Relaxed crystal structures

NiPb (P4/nmm), relaxed in r2SCAN:
{"group": "P4/nmm", "origin": 2, "cell": {"a": 3.495, "c": 6.887}, "sites": [["Ni", "2a", 0.75, 0.25, 0], ["Pb", "2c", 0.25, 0.25, 0.2923]]}

NiSn (C2/m), relaxed in r2SCAN:
{"group": "C2/m", "cell": {"a": 12.642, "b": 4.095, "c": 5.179, "beta": 102.36}, "sites": [["Ni", "2a", 0, 0, 0], ["Ni", "2c", 0, 0, 0.5], ["Ni", "4i", 0.2099, 0, 0.3387], ["Sn", "4i", 0.4233, 0, 0.7023], ["Sn", "4i", 0.1807, 0, 0.8236]]}

NiTe (P4/nmm), relaxed in PBEsol:
{"group": "P4/nmm", "origin": 2, "cell": {"a": 3.656, "c": 5.873}, "sites": [["Ni", "2a", 0.75, 0.25, 0], ["Te", "2c", 0.25, 0.25, 0.2908]]}

NiPb (P4/nmm), relaxed in r2SCAN:
{"group": "P4/nmm", "origin": 2, "cell": {"a": 3.484, "c": 20.579}, "sites": [["Ni", "2c", 0.25, 0.25, -0.0004], ["Ni", "4f", 0.75, 0.25, 0.0829], ["Pb", "2c", 0.25, 0.25, 0.1847], ["Pb", "2c", 0.25, 0.25, 0.6836], ["Pb", "2c", 0.25, 0.25, 0.435]]}

NiPb (P4/nmm), relaxed in r2SCAN:
{"group": "P4/nmm", "origin": 2, "cell": {"a": 3.49, "c": 34.14}, "sites": [["Ni", "2a", 0.75, 0.25, 0], ["Ni", "2c", 0.25, 0.25, 0.0506], ["Ni", "2c", 0.25, 0.25, 0.949], ["Ni", "4f", 0.75, 0.25, 0.1007], ["Pb", "2c", 0.25, 0.25, 0.1618], ["Pb", "2c", 0.25, 0.25, 0.7581], ["Pb", "2c", 0.25, 0.25, 0.3125], ["Pb", "2c", 0.25, 0.25, 0.6104], ["Pb", "2c", 0.25, 0.25, 0.4623]]}

NiPb (P4/nmm), relaxed in r2SCAN:
{"group": "P4/nmm", "origin": 2, "cell": {"a": 3.487, "c": 68.306}, "sites": [["Ni", "4f", 0.75, 0.25, 0.051], ["Ni", "2c", 0.25, 0.25, 0.0761], ["Ni", "2c", 0.25, 0.25, 0.9242], ["Ni", "4f", 0.75, 0.25, 0.1014], ["Ni", "2c", 0.25, 0.25, 0.1267], ["Ni", "2c", 0.25, 0.25, 0.8731], ["Ni", "4f", 0.75, 0.25, 0.1518], ["Pb", "2c", 0.25, 0.25, 0.0205], ["Pb", "2c", 0.25, 0.25, 0.1824], ["Pb", "2c", 0.25, 0.25, 0.778], ["Pb", "2c", 0.25, 0.25, 0.2578], ["Pb", "2c", 0.25, 0.25, 0.7042], ["Pb", "2c", 0.25, 0.25, 0.3327], ["Pb", "2c", 0.25, 0.25, 0.63], ["Pb", "2c", 0.25, 0.25, 0.4069], ["Pb", "2c", 0.25, 0.25, 0.5556], ["Pb", "2c", 0.25, 0.25, 0.4812]]}
